Relaxed structures from a DFT study of As substituting for Si at the (011) twin boundary in MnP-type NiSi

They can include metastable forms and reference structures, such as a clean host or a free molecule. Learned potentials proposed many of the starting structures, and made any amorphous part.

A periodic cell (1 As, 48 Ni and 47 Si atoms), relaxed in r2SCAN:
96
Lattice="10.2221 0 0 0 10.034 0 0 0 11.1379" pbc="T T T"
As 0.937 0.837 0.46
Si 6.018 0.837 0.46
Si 0.908 4.192 0.462
Si 6.023 4.183 0.465
Si 0.908 7.515 0.461
Si 6.023 7.523 0.465
Ni 2.536 2.544 1.067
Ni 7.624 2.503 1.056
Ni 2.516 5.854 1.053
Ni 7.627 5.854 1.052
Ni 2.536 9.165 1.067
Ni 7.624 9.204 1.056
Ni 5.076 2.507 1.734
Ni 10.168 2.527 1.746
Ni 5.074 5.853 1.734
Ni 10.178 5.853 1.735
Ni 5.076 9.198 1.734
Ni 10.169 9.178 1.746
Si 3.479 0.837 2.332
Si 8.562 0.837 2.345
Si 3.473 4.193 2.331
Si 8.579 4.18 2.32
Si 3.473 7.515 2.331
Si 8.579 7.527 2.32
Si 1.638 5.853 3.25
Si 6.756 5.853 3.248
Si 1.641 2.513 3.264
Si 6.751 2.511 3.256
Si 1.641 9.194 3.264
Si 6.751 9.195 3.256
Ni 0.034 0.837 3.844
Ni 5.154 0.837 3.843
Ni 0.037 4.183 3.837
Ni 5.154 4.186 3.837
Ni 0.037 7.525 3.837
Ni 5.154 7.522 3.837
Ni 2.597 0.836 4.522
Ni 7.701 0.836 4.527
Ni 2.596 4.184 4.521
Ni 7.707 4.182 4.517
Ni 2.596 7.523 4.521
Ni 7.707 7.523 4.517
Si 4.202 2.512 5.104
Si 9.306 2.51 5.107
Si 4.197 5.854 5.107
Si 9.309 5.853 5.104
Si 4.202 9.195 5.103
Si 9.306 9.197 5.107
Si 0.912 0.837 6.034
Si 6.021 0.837 6.04
Si 0.911 4.183 6.032
Si 6.025 4.183 6.032
Si 0.911 7.524 6.032
Si 6.026 7.524 6.032
Ni 2.517 2.515 6.612
Ni 7.624 2.51 6.622
Ni 2.514 5.854 6.621
Ni 7.626 5.854 6.616
Ni 2.517 9.193 6.611
Ni 7.624 9.198 6.622
Ni 5.073 2.513 7.301
Ni 10.179 2.51 7.299
Ni 5.066 5.852 7.298
Ni 10.184 5.853 7.301
Ni 5.073 9.193 7.301
Ni 10.178 9.196 7.299
Si 3.48 0.837 7.867
Si 8.573 0.837 7.884
Si 3.467 4.184 7.888
Si 8.579 4.183 7.886
Si 3.468 7.523 7.888
Si 8.579 7.524 7.886
Si 1.65 2.514 8.791
Si 6.752 2.515 8.82
Si 1.64 5.854 8.821
Si 6.747 5.853 8.802
Si 1.65 9.192 8.791
Si 6.752 9.191 8.82
Ni 0.023 0.838 9.387
Ni 5.155 0.837 9.402
Ni 0.041 4.174 9.403
Ni 5.149 4.187 9.403
Ni 0.041 7.534 9.402
Ni 5.149 7.521 9.403
Ni 2.619 0.835 10.044
Ni 7.705 0.836 10.086
Ni 2.594 4.177 10.086
Ni 7.698 4.201 10.083
Ni 2.595 7.529 10.085
Ni 7.697 7.505 10.083
Si 9.266 2.534 10.65
Si 9.266 9.174 10.65
Si 4.208 2.517 10.671
Si 4.194 5.853 10.674
Si 9.314 5.853 10.673
Si 4.209 9.19 10.671

A periodic cell (1 As, 80 Ni and 79 Si atoms), relaxed in r2SCAN with the first 24 atoms held:
160
Lattice="5.111 6.4961 0 -5.111 6.4961 0 0 0 28.746" pbc="T T T"
Ni 1.278 2.086 0
Ni -1.278 2.733 0
Ni -1.278 5.334 0
Ni 3.833 5.334 0
Ni -3.833 5.981 0
Ni 1.278 5.981 0
Ni 1.278 8.582 0
Ni -1.278 9.229 0
Si -0.401 0.762 0.951
Si 0.401 4.01 0.951
Si -0.401 7.258 0.951
Si 0.401 10.507 0.951
Si -2.846 5.54 1.96
Si 2.265 5.54 1.96
Si -2.265 8.788 1.96
Si 2.846 8.788 1.96
Si -0.291 2.292 26.787
Si 0.291 5.54 26.787
Si -0.291 8.788 26.787
Si 0.291 12.036 26.787
Si -2.956 4.011 27.796
Si 2.155 4.01 27.796
Si -2.155 7.258 27.796
Si 2.956 7.258 27.796
Ni -1.219 4.211 2.682
Ni -3.893 7.46 2.683
Ni 1.217 7.461 2.682
Ni -1.218 10.708 2.681
Ni 1.316 3.664 3.068
Ni -1.317 6.912 3.067
Ni 3.794 6.911 3.068
Ni 1.315 10.16 3.068
Si -0.346 2.344 3.836
Si 0.344 5.593 3.835
Si -0.347 8.84 3.837
Si 0.345 12.089 3.836
Si -2.187 3.988 4.784
Si 2.925 3.989 4.783
Si -2.924 7.238 4.784
Si 2.184 7.237 4.784
Ni 1.241 2.693 5.582
Ni -1.242 5.939 5.582
Ni 3.868 5.938 5.578
Ni 1.238 9.187 5.581
Ni -1.319 2.103 5.914
Ni -3.794 5.351 5.915
Ni 1.313 5.352 5.913
Ni -1.318 8.602 5.919
Si 0.363 0.804 6.687
Si -0.37 4.05 6.691
Si 0.361 7.301 6.692
Si -0.366 10.55 6.694
Si -2.191 5.682 7.659
Si 2.911 5.686 7.655
Si -2.917 8.93 7.658
Si 2.191 8.932 7.656
Ni 1.231 4.375 8.421
Ni -1.24 7.627 8.437
Ni 3.874 7.638 8.423
Ni 1.242 10.878 8.43
Ni -1.316 3.798 8.777
Ni -3.79 7.047 8.766
Ni 1.308 7.045 8.769
Ni -1.318 10.294 8.772
Si -0.357 12.249 9.531
Si 0.366 2.494 9.577
Si -0.368 5.743 9.58
Si 0.365 8.996 9.568
Si -2.909 4.146 10.52
Si 2.181 4.132 10.504
Si -2.219 7.402 10.519
Si 2.898 7.391 10.498
Ni -1.256 2.812 11.287
Ni -3.872 6.076 11.301
Ni 1.224 6.077 11.286
Ni -1.248 9.331 11.291
Ni 3.789 5.504 11.572
Ni 1.33 2.285 11.696
Ni -1.342 5.534 11.687
Ni 1.335 8.771 11.668
Si -0.302 0.933 12.405
Si 0.239 4.162 12.415
Si -0.313 7.467 12.39
Si 0.284 10.687 12.407
Si -2.969 5.727 13.421
As 2.22 5.731 13.416
Si -2.145 8.97 13.431
Si 2.954 8.983 13.42
Ni 1.27 3.741 14.373
Ni -1.273 4.406 14.362
Ni -1.277 7.003 14.361
Ni 3.866 7.053 14.419
Ni -3.825 7.646 14.383
Ni 1.272 7.657 14.392
Ni 1.277 10.263 14.373
Ni -1.267 10.869 14.475
Si -0.384 8.948 15.347
Si -0.392 2.497 15.351
Si 0.363 5.721 15.359
Si 0.413 12.226 15.351
Si -2.848 4.182 16.346
Si -2.264 7.427 16.337
Si 2.249 4.185 16.358
Si 2.873 7.454 16.38
Ni 1.223 2.262 17.09
Ni -1.227 5.507 17.103
Ni 3.895 5.511 17.081
Ni 1.222 8.759 17.089
Ni 1.315 6.071 17.446
Ni -1.311 2.829 17.472
Ni -3.79 6.063 17.464
Ni -1.313 9.309 17.453
Si -0.346 0.886 18.237
Si 0.359 4.139 18.237
Si -0.351 7.383 18.233
Si 0.348 10.63 18.233
Si -2.19 5.743 19.193
Si 2.922 5.74 19.177
Si -2.92 8.988 19.184
Si 2.191 8.99 19.188
Ni -1.237 3.795 19.977
Ni -3.871 7.041 19.98
Ni 1.243 7.04 19.976
Ni -1.24 10.289 19.976
Ni 1.321 4.377 20.32
Ni -1.316 7.627 20.317
Ni 3.795 7.624 20.319
Ni 1.316 10.874 20.318
Si 0.363 2.431 21.091
Si -0.359 5.68 21.091
Si 0.362 8.927 21.089
Si -0.363 12.174 21.09
Si 2.921 4.049 22.057
Si -2.19 4.05 22.055
Si -2.917 7.297 22.058
Si 2.192 7.298 22.056
Ni -1.238 2.102 22.831
Ni -3.871 5.35 22.832
Ni 1.24 5.351 22.831
Ni -1.237 8.598 22.832
Ni 1.315 2.689 23.168
Ni -1.313 5.936 23.168
Ni 3.797 5.937 23.166
Ni 1.315 9.185 23.166
Si 0.37 0.739 23.963
Si -0.369 3.987 23.963
Si 0.37 7.236 23.963
Si -0.369 10.483 23.963
Si -2.901 5.592 24.911
Si 2.21 5.592 24.911
Si -2.209 8.84 24.911
Si 2.902 8.84 24.91
Ni 1.24 3.663 25.68
Ni -1.239 6.911 25.68
Ni 3.872 6.911 25.68
Ni 1.24 10.159 25.679
Ni -1.337 4.212 26.064
Ni -3.774 7.46 26.065
Ni 1.338 7.46 26.065
Ni -1.337 10.708 26.065

A periodic cell (1 As, 80 Ni and 79 Si atoms), relaxed in r2SCAN with the first 24 atoms held:
160
Lattice="5.111 6.4961 0 -5.111 6.4961 0 0 0 28.746" pbc="T T T"
Ni 1.278 2.086 0
Ni -1.278 2.733 0
Ni -1.278 5.334 0
Ni 3.833 5.334 0
Ni -3.833 5.981 0
Ni 1.278 5.981 0
Ni 1.278 8.582 0
Ni -1.278 9.229 0
Si -0.401 0.762 0.951
Si 0.401 4.01 0.951
Si -0.401 7.258 0.951
Si 0.401 10.507 0.951
Si -2.846 5.54 1.96
Si 2.265 5.54 1.96
Si -2.265 8.788 1.96
Si 2.846 8.788 1.96
Si -0.291 2.292 26.787
Si 0.291 5.54 26.787
Si -0.291 8.788 26.787
Si 0.291 12.036 26.787
Si -2.956 4.011 27.796
Si 2.155 4.01 27.796
Si -2.155 7.258 27.796
Si 2.956 7.258 27.796
Ni -1.218 4.212 2.683
Ni -3.893 7.459 2.682
Ni 1.218 7.46 2.684
Ni -1.218 10.707 2.683
Ni 1.316 3.663 3.068
Ni -1.316 6.911 3.068
Ni 3.794 6.911 3.068
Ni 1.316 10.159 3.068
Si -0.347 2.343 3.835
Si 0.346 5.592 3.837
Si -0.346 8.84 3.837
Si 0.345 12.088 3.836
Si -2.186 3.987 4.785
Si 2.923 3.987 4.784
Si -2.926 7.235 4.783
Si 2.186 7.235 4.785
Ni 1.238 2.688 5.577
Ni -1.242 5.936 5.58
Ni 3.869 5.936 5.581
Ni 1.242 9.186 5.583
Ni -1.319 2.102 5.916
Ni 1.315 5.349 5.918
Ni -3.795 5.35 5.916
Ni -1.318 8.599 5.915
Si 0.361 0.802 6.691
Si -0.364 4.048 6.698
Si 0.365 7.299 6.688
Si -0.365 10.546 6.69
Si -2.196 5.679 7.655
Si 2.918 5.677 7.659
Si -2.923 8.932 7.654
Si 2.196 8.928 7.66
Ni 1.236 4.383 8.443
Ni -1.24 7.634 8.417
Ni 3.87 7.622 8.437
Ni 1.237 10.87 8.432
Ni -1.317 3.798 8.782
Ni -3.799 7.037 8.767
Ni 1.318 7.044 8.769
Ni -1.31 10.285 8.769
Si -0.373 5.764 9.544
Si 0.366 2.487 9.554
Si 0.365 8.985 9.579
Si -0.367 12.233 9.575
Si -2.915 4.135 10.514
Si 2.228 4.141 10.503
Si -2.209 7.403 10.502
Si 2.897 7.375 10.52
Ni -1.26 2.784 11.285
Ni -3.871 6.067 11.298
Ni 1.246 6.076 11.303
Ni -1.24 9.325 11.31
Ni 1.346 2.238 11.644
Ni -1.351 5.559 11.63
Ni 3.767 5.51 11.68
Ni 1.336 8.776 11.692
Si -0.289 0.924 12.421
As 0.255 4.174 12.429
Si -0.302 7.458 12.413
Si 0.301 10.699 12.414
Si -2.943 5.728 13.429
Si 2.19 5.759 13.442
Si -2.159 8.971 13.434
Si 2.956 8.973 13.445
Ni 1.287 3.788 14.417
Ni -1.278 7.009 14.384
Ni 3.849 7.017 14.399
Ni -3.828 7.653 14.379
Ni 1.272 7.654 14.369
Ni 1.276 10.257 14.378
Ni -1.272 10.901 14.363
Ni -1.302 4.399 14.492
Si -0.401 8.98 15.336
Si 0.403 12.224 15.337
Si -0.381 2.468 15.359
Si 0.404 5.75 15.362
Si -2.264 7.444 16.346
Si -2.86 4.197 16.358
Si 2.262 4.194 16.362
Si 2.844 7.445 16.351
Ni 1.223 2.265 17.102
Ni -1.22 5.522 17.082
Ni 3.892 5.526 17.08
Ni 1.216 8.771 17.083
Ni -1.317 2.827 17.462
Ni -3.796 6.073 17.459
Ni 1.318 6.077 17.471
Ni -1.315 9.322 17.455
Si -0.351 0.895 18.234
Si 0.349 4.143 18.234
Si -0.352 7.391 18.234
Si 0.344 10.642 18.233
Si -2.188 5.747 19.18
Si 2.928 5.749 19.184
Si -2.918 8.995 19.189
Si 2.188 8.996 19.181
Ni -1.241 3.798 19.977
Ni -3.869 7.047 19.976
Ni 1.241 7.046 19.976
Ni -1.239 10.295 19.978
Ni 1.319 4.386 20.315
Ni -1.317 7.63 20.318
Ni 3.794 7.633 20.317
Ni 1.317 10.88 20.315
Si 0.363 2.438 21.089
Si -0.363 5.683 21.088
Si 0.363 8.932 21.089
Si -0.361 12.182 21.09
Si -2.192 4.054 22.055
Si 2.92 4.054 22.056
Si -2.919 7.303 22.055
Si 2.193 7.302 22.055
Ni -1.238 2.107 22.829
Ni -3.872 5.355 22.83
Ni 1.239 5.354 22.829
Ni -1.238 8.602 22.831
Ni 1.315 2.692 23.167
Ni -1.314 5.941 23.166
Ni 3.797 5.941 23.167
Ni 1.315 9.188 23.166
Si 0.369 0.744 23.963
Si -0.369 3.991 23.963
Si 0.37 7.239 23.962
Si -0.369 10.487 23.963
Si -2.901 5.593 24.91
Si 2.209 5.593 24.91
Si -2.21 8.841 24.91
Si 2.902 8.841 24.909
Ni 1.239 3.664 25.68
Ni -1.239 6.912 25.679
Ni 3.872 6.912 25.68
Ni 1.24 10.16 25.679
Ni -1.337 4.212 26.064
Ni -3.773 7.46 26.066
Ni 1.337 7.46 26.064
Ni -1.337 10.709 26.064

A periodic cell (80 Ni and 80 Si atoms), relaxed in r2SCAN with the first 24 atoms held:
160
Lattice="5.111 6.4961 0 -5.111 6.4961 0 0 0 28.746" pbc="T T T"
Ni 1.278 2.086 0
Ni -1.278 2.733 0
Ni -1.278 5.334 0
Ni 3.833 5.334 0
Ni -3.833 5.981 0
Ni 1.278 5.981 0
Ni 1.278 8.582 0
Ni -1.278 9.229 0
Si -0.401 0.762 0.951
Si 0.401 4.01 0.951
Si -0.401 7.258 0.951
Si 0.401 10.507 0.951
Si -2.846 5.54 1.96
Si 2.265 5.54 1.96
Si -2.265 8.788 1.96
Si 2.846 8.788 1.96
Si -0.291 2.292 26.787
Si 0.291 5.54 26.787
Si -0.291 8.788 26.787
Si 0.291 12.036 26.787
Si -2.956 4.011 27.796
Si 2.155 4.01 27.796
Si -2.155 7.258 27.796
Si 2.956 7.258 27.796
Ni -1.218 4.212 2.687
Ni -3.893 7.46 2.687
Ni 1.218 7.46 2.687
Ni -1.218 10.708 2.687
Ni 1.316 3.664 3.071
Ni -1.316 6.912 3.071
Ni 3.795 6.912 3.071
Ni 1.316 10.16 3.071
Si -0.346 2.344 3.844
Si 0.345 5.593 3.844
Si -0.346 8.84 3.844
Si 0.345 12.089 3.844
Si -2.187 3.991 4.791
Si 2.924 3.991 4.791
Si -2.924 7.239 4.791
Si 2.187 7.239 4.791
Ni 1.241 2.692 5.59
Ni -1.242 5.94 5.59
Ni 3.869 5.94 5.59
Ni 1.241 9.188 5.59
Ni -1.317 2.107 5.927
Ni -3.795 5.355 5.926
Ni 1.316 5.355 5.926
Ni -1.317 8.603 5.927
Si 0.362 0.806 6.703
Si -0.364 4.054 6.704
Si 0.362 7.302 6.703
Si -0.364 10.55 6.704
Si -2.193 5.685 7.67
Si 2.918 5.685 7.67
Si -2.919 8.933 7.671
Si 2.192 8.933 7.671
Ni 1.238 4.384 8.447
Ni -1.239 7.632 8.447
Ni 3.872 7.632 8.447
Ni 1.238 10.88 8.447
Ni -1.315 3.799 8.784
Ni -3.798 7.046 8.784
Ni 1.314 7.047 8.784
Ni -1.315 10.295 8.784
Si 0.367 2.499 9.583
Si -0.369 5.747 9.583
Si 0.367 8.996 9.583
Si -0.37 12.244 9.583
Si -2.903 4.146 10.53
Si 2.208 4.146 10.53
Si -2.21 7.394 10.53
Si 2.901 7.395 10.53
Ni -1.241 2.827 11.303
Ni -3.873 6.075 11.303
Ni 1.238 6.075 11.303
Ni -1.241 9.323 11.303
Ni 1.336 2.278 11.686
Ni -1.338 5.526 11.687
Ni 3.773 5.527 11.687
Ni 1.336 8.774 11.686
Si -0.292 0.95 12.413
Si 0.29 4.198 12.414
Si -0.292 7.447 12.414
Si 0.289 10.694 12.414
Si -2.957 5.729 13.423
Si 2.154 5.729 13.423
Si -2.156 8.977 13.423
Si 2.955 8.976 13.423
Ni 1.276 3.758 14.374
Ni -1.279 4.405 14.371
Ni -1.279 7.007 14.374
Ni 3.832 7.006 14.374
Ni -3.835 7.653 14.372
Ni 1.276 7.653 14.373
Ni 1.277 10.254 14.374
Ni -1.279 10.901 14.373
Si -0.402 2.481 15.324
Si 0.399 5.729 15.324
Si -0.402 8.977 15.324
Si 0.399 12.225 15.324
Si -2.847 4.199 16.333
Si 2.264 4.199 16.334
Si -2.266 7.448 16.333
Si 2.845 7.448 16.333
Ni 1.217 2.28 17.06
Ni -1.22 5.528 17.061
Ni 3.891 5.528 17.061
Ni 1.217 8.776 17.06
Ni -1.317 2.828 17.444
Ni -3.796 6.076 17.444
Ni 1.315 6.076 17.444
Ni -1.317 9.324 17.444
Si -0.347 0.899 18.217
Si 0.345 4.147 18.216
Si -0.347 7.396 18.217
Si 0.345 10.644 18.216
Si -2.188 5.748 19.164
Si 2.923 5.748 19.164
Si -2.925 8.996 19.164
Si 2.186 8.996 19.164
Ni -1.242 3.799 19.963
Ni -3.871 7.047 19.963
Ni 1.24 7.047 19.963
Ni -1.242 10.295 19.963
Ni 1.316 4.384 20.3
Ni -1.318 7.633 20.3
Ni 3.793 7.633 20.3
Ni 1.316 10.88 20.3
Si 0.362 2.437 21.076
Si -0.364 5.685 21.077
Si 0.362 8.934 21.076
Si -0.364 12.182 21.077
Si -2.193 4.055 22.044
Si 2.918 4.054 22.043
Si -2.919 7.303 22.044
Si 2.192 7.303 22.044
Ni -1.239 2.107 22.82
Ni -3.873 5.356 22.821
Ni 1.238 5.356 22.821
Ni -1.239 8.604 22.82
Ni 1.314 2.693 23.157
Ni -1.315 5.941 23.157
Ni 3.796 5.941 23.157
Ni 1.314 9.189 23.157
Si 0.368 0.744 23.956
Si -0.369 3.992 23.956
Si 0.368 7.24 23.956
Si -0.369 10.488 23.956
Si -2.901 5.593 24.904
Si 2.21 5.593 24.904
Si -2.21 8.841 24.903
Si 2.901 8.841 24.903
Ni 1.239 3.664 25.676
Ni -1.239 6.912 25.676
Ni 3.872 6.912 25.676
Ni 1.239 10.16 25.676
Ni -1.337 4.212 26.06
Ni -3.774 7.46 26.06
Ni 1.337 7.46 26.06
Ni -1.337 10.708 26.06

A slab (1 As, 80 Ni and 79 Si atoms), relaxed in r2SCAN with the first 24 atoms held:
160
Lattice="5.111 6.4961 0 -5.111 6.4961 0 0 0 40.47" pbc="T T F"
Si -0.293 2.347 19.711
Si 0.298 5.595 19.711
Si -0.293 8.843 19.711
Si 0.298 12.091 19.711
Si -2.95 4.055 20.719
Si 2.161 4.055 20.719
Si -2.156 7.303 20.719
Si 2.955 7.303 20.719
Ni 1.278 2.13 21.662
Ni -1.276 2.772 21.68
Ni -1.273 5.379 21.662
Ni 3.838 5.378 21.662
Ni -3.829 6.02 21.68
Ni 1.282 6.02 21.68
Ni 1.278 8.627 21.662
Ni -1.276 9.268 21.68
Si -0.399 0.802 22.62
Si 0.404 4.05 22.62
Si -0.399 7.298 22.62
Si 0.404 10.546 22.62
Si -2.842 5.568 23.636
Si 2.269 5.568 23.636
Si -2.263 8.816 23.636
Si 2.848 8.816 23.636
Si -2.956 5.706 6.501
Si 2.155 5.706 6.501
Si -2.15 8.955 6.502
Si 2.961 8.954 6.502
Ni 1.284 3.759 7.285
Ni -1.278 7.007 7.285
Ni 3.833 7.007 7.285
Ni 1.284 10.255 7.286
Ni -1.343 4.396 7.513
Ni -3.763 7.644 7.513
Ni 1.348 7.644 7.513
Ni -1.343 10.892 7.513
Si -0.347 2.459 8.21
Si 0.352 5.707 8.21
Si -0.347 8.955 8.21
Si 0.352 12.203 8.21
Si -2.885 4.221 9.261
Si 2.226 4.221 9.261
Si -2.221 7.469 9.26
Si 2.89 7.469 9.26
Ni 1.233 2.287 10.026
Ni -1.228 5.535 10.027
Ni 3.883 5.535 10.027
Ni 1.233 8.783 10.026
Ni -1.305 2.862 10.344
Ni -3.801 6.11 10.344
Ni 1.31 6.11 10.344
Ni -1.305 9.358 10.344
Si -0.355 0.925 11.129
Si 0.36 4.173 11.128
Si -0.355 7.421 11.129
Si 0.36 10.67 11.129
Si -2.197 5.814 12.093
Si 2.914 5.814 12.093
Si -2.909 9.062 12.092
Si 2.202 9.062 12.092
Ni -1.236 3.871 12.881
Ni -3.87 7.119 12.881
Ni 1.241 7.119 12.881
Ni -1.236 10.367 12.881
Ni 1.319 4.455 13.208
Ni -1.314 7.703 13.208
Ni 3.797 7.703 13.208
Ni 1.319 10.951 13.208
Si 0.365 2.511 13.998
Si -0.36 5.759 13.998
Si 0.365 9.007 13.998
Si -0.36 12.255 13.998
Si -2.194 4.118 14.962
Si 2.917 4.118 14.962
Si -2.912 7.366 14.962
Si 2.199 7.366 14.962
Ni -1.236 2.173 15.737
Ni -3.87 5.421 15.737
Ni 1.241 5.421 15.737
Ni -1.236 8.669 15.737
Ni 1.317 2.753 16.085
Ni -1.312 6.001 16.085
Ni 3.799 6.001 16.085
Ni 1.317 9.249 16.085
Si 0.368 0.806 16.876
Si -0.364 4.054 16.876
Si 0.369 7.302 16.876
Si -0.363 10.55 16.876
Si -2.904 5.648 17.825
Si 2.208 5.649 17.825
Si -2.202 8.897 17.825
Si 2.909 8.897 17.825
Ni 1.242 3.717 18.601
Ni -1.237 6.965 18.601
Ni 3.874 6.965 18.601
Ni 1.242 10.213 18.601
Ni -1.334 4.271 18.977
Ni -3.772 7.519 18.977
Ni 1.339 7.519 18.977
Ni -1.334 10.767 18.977
Ni -1.216 4.239 24.357
Ni -3.891 7.486 24.355
Ni 1.221 7.485 24.356
Ni -1.215 10.736 24.36
Ni 1.319 3.691 24.74
Ni -1.311 6.94 24.743
Ni 3.798 6.94 24.747
Ni 1.318 10.188 24.745
Si -0.341 2.372 25.511
Si 0.347 5.616 25.516
Si -0.339 8.867 25.516
Si 0.344 12.115 25.517
Si -2.187 4.015 26.466
Si 2.926 4.017 26.467
Si -2.919 7.261 26.461
Si 2.187 7.262 26.466
Ni 1.244 2.712 27.257
Ni -1.235 5.962 27.26
Ni 3.868 5.961 27.274
Ni 1.242 9.207 27.271
Ni -1.317 2.127 27.588
Ni -3.791 5.379 27.596
Ni 1.317 5.375 27.603
Ni -1.314 8.625 27.594
Si 0.364 0.829 28.367
Si -0.353 4.07 28.371
Si 0.355 7.32 28.387
Si -0.352 10.567 28.385
Si -2.188 5.678 29.34
Si 2.904 5.667 29.348
Si -2.911 8.933 29.34
Si 2.196 8.926 29.346
Ni -1.249 7.618 30.136
Ni 3.864 7.607 30.102
Ni 1.253 10.868 30.129
Ni 1.245 4.363 30.157
Ni -1.323 3.784 30.427
Ni -3.783 7.038 30.431
Ni -1.327 10.286 30.446
Ni 1.327 7.039 30.458
Si 0.321 2.462 31.21
Si -0.337 5.718 31.214
Si 0.34 8.983 31.208
Si -0.335 12.222 31.192
Si -2.875 3.964 32.259
Si 2.157 3.955 32.305
Si -2.202 7.202 32.266
Si 2.921 7.237 32.254
Ni -3.903 5.898 32.93
Ni 1.226 5.92 32.94
Ni -1.216 9.154 32.933
Ni -1.182 2.663 32.997
Ni 1.277 2.001 33.176
Ni -1.253 5.263 33.199
Ni 3.828 5.262 33.155
Ni 1.284 8.525 33.183
Si -0.387 7.218 33.943
Si 0.392 10.466 33.937
Si -0.405 0.707 33.959
As 0.427 3.996 34.256

A slab (80 Ni and 80 Si atoms), relaxed in r2SCAN with the first 24 atoms held:
160
Lattice="5.111 6.4961 0 -5.111 6.4961 0 0 0 40.47" pbc="T T F"
Si -0.293 2.347 19.711
Si 0.298 5.595 19.711
Si -0.293 8.843 19.711
Si 0.298 12.091 19.711
Si -2.95 4.055 20.719
Si 2.161 4.055 20.719
Si -2.156 7.303 20.719
Si 2.955 7.303 20.719
Ni 1.278 2.13 21.662
Ni -1.276 2.772 21.68
Ni -1.273 5.379 21.662
Ni 3.838 5.378 21.662
Ni -3.829 6.02 21.68
Ni 1.282 6.02 21.68
Ni 1.278 8.627 21.662
Ni -1.276 9.268 21.68
Si -0.399 0.802 22.62
Si 0.404 4.05 22.62
Si -0.399 7.298 22.62
Si 0.404 10.546 22.62
Si -2.842 5.568 23.636
Si 2.269 5.568 23.636
Si -2.263 8.816 23.636
Si 2.848 8.816 23.636
Si -2.957 5.702 6.504
Si 2.154 5.702 6.504
Si -2.152 8.951 6.505
Si 2.959 8.951 6.505
Ni 1.282 3.755 7.288
Ni -1.28 7.003 7.287
Ni 3.831 7.003 7.287
Ni 1.282 10.251 7.288
Ni -1.344 4.392 7.516
Ni -3.764 7.64 7.516
Ni 1.347 7.64 7.515
Ni -1.344 10.888 7.516
Si -0.348 2.455 8.212
Si 0.351 5.703 8.213
Si -0.348 8.951 8.212
Si 0.351 12.199 8.213
Si -2.887 4.218 9.263
Si 2.224 4.218 9.263
Si -2.222 7.466 9.263
Si 2.889 7.466 9.262
Ni 1.232 2.284 10.028
Ni -1.229 5.532 10.028
Ni 3.882 5.532 10.029
Ni 1.232 8.78 10.028
Ni -1.306 2.859 10.346
Ni -3.802 6.107 10.346
Ni 1.309 6.107 10.346
Ni -1.306 9.355 10.346
Si -0.356 0.922 11.13
Si 0.359 4.17 11.13
Si -0.356 7.418 11.13
Si 0.359 10.667 11.13
Si -2.198 5.812 12.094
Si 2.913 5.812 12.094
Si -2.91 9.059 12.094
Si 2.201 9.059 12.094
Ni -1.237 3.868 12.883
Ni -3.871 7.116 12.882
Ni 1.24 7.116 12.882
Ni -1.237 10.364 12.883
Ni 1.318 4.453 13.209
Ni -1.315 7.701 13.21
Ni 3.796 7.701 13.21
Ni 1.318 10.949 13.209
Si 0.364 2.508 13.999
Si -0.361 5.756 13.999
Si 0.364 9.005 13.999
Si -0.361 12.252 13.999
Si -2.195 4.117 14.963
Si 2.916 4.117 14.963
Si -2.913 7.364 14.963
Si 2.198 7.364 14.963
Ni -1.237 2.171 15.738
Ni -3.871 5.419 15.738
Ni 1.24 5.419 15.738
Ni -1.237 8.667 15.738
Ni 1.316 2.751 16.086
Ni -1.313 6 16.086
Ni 3.798 6 16.086
Ni 1.316 9.248 16.086
Si 0.368 0.804 16.876
Si -0.364 4.052 16.876
Si 0.368 7.301 16.876
Si -0.364 10.549 16.876
Si -2.904 5.648 17.825
Si 2.207 5.648 17.825
Si -2.203 8.897 17.825
Si 2.908 8.896 17.825
Ni 1.242 3.717 18.601
Ni -1.238 6.965 18.601
Ni 3.873 6.965 18.601
Ni 1.242 10.213 18.601
Ni -1.334 4.271 18.977
Ni -3.772 7.519 18.977
Ni 1.339 7.519 18.977
Ni -1.334 10.767 18.977
Ni -1.215 4.238 24.355
Ni -3.89 7.486 24.355
Ni 1.221 7.486 24.355
Ni -1.215 10.734 24.355
Ni 1.318 3.692 24.743
Ni -1.312 6.94 24.743
Ni 3.799 6.94 24.743
Ni 1.318 10.188 24.743
Si -0.339 2.37 25.515
Si 0.346 5.619 25.516
Si -0.339 8.866 25.515
Si 0.346 12.115 25.515
Si -2.185 4.017 26.464
Si 2.926 4.018 26.464
Si -2.919 7.265 26.464
Si 2.192 7.265 26.464
Ni 1.244 2.714 27.267
Ni -1.238 5.962 27.267
Ni 3.874 5.963 27.267
Ni 1.244 9.21 27.267
Ni -1.315 2.132 27.596
Ni -3.789 5.38 27.595
Ni 1.322 5.38 27.596
Ni -1.315 8.628 27.595
Si 0.357 0.826 28.375
Si -0.351 4.074 28.375
Si 0.357 7.322 28.375
Si -0.351 10.57 28.375
Si -2.192 5.675 29.344
Si 2.92 5.675 29.344
Si -2.912 8.922 29.344
Si 2.198 8.922 29.344
Ni 1.252 4.366 30.128
Ni -1.246 7.613 30.131
Ni 3.865 7.613 30.131
Ni 1.252 10.861 30.129
Ni -1.32 3.784 30.437
Ni -3.784 7.032 30.438
Ni 1.326 7.032 30.437
Ni -1.32 10.281 30.438
Si 0.341 2.473 31.208
Si -0.333 5.72 31.208
Si 0.34 8.969 31.209
Si -0.333 12.217 31.209
Si -2.898 3.954 32.26
Si 2.212 3.954 32.26
Si -2.207 7.201 32.261
Si 2.904 7.201 32.26
Ni -1.205 2.642 32.949
Ni -3.9 5.89 32.952
Ni 1.211 5.89 32.951
Ni -1.206 9.138 32.95
Ni 1.278 2.007 33.186
Ni -1.272 5.255 33.186
Ni 3.839 5.255 33.188
Ni 1.279 8.504 33.187
Si -0.401 0.706 33.962
Si 0.406 3.952 33.965
Si -0.4 7.201 33.963
Si 0.406 10.449 33.964
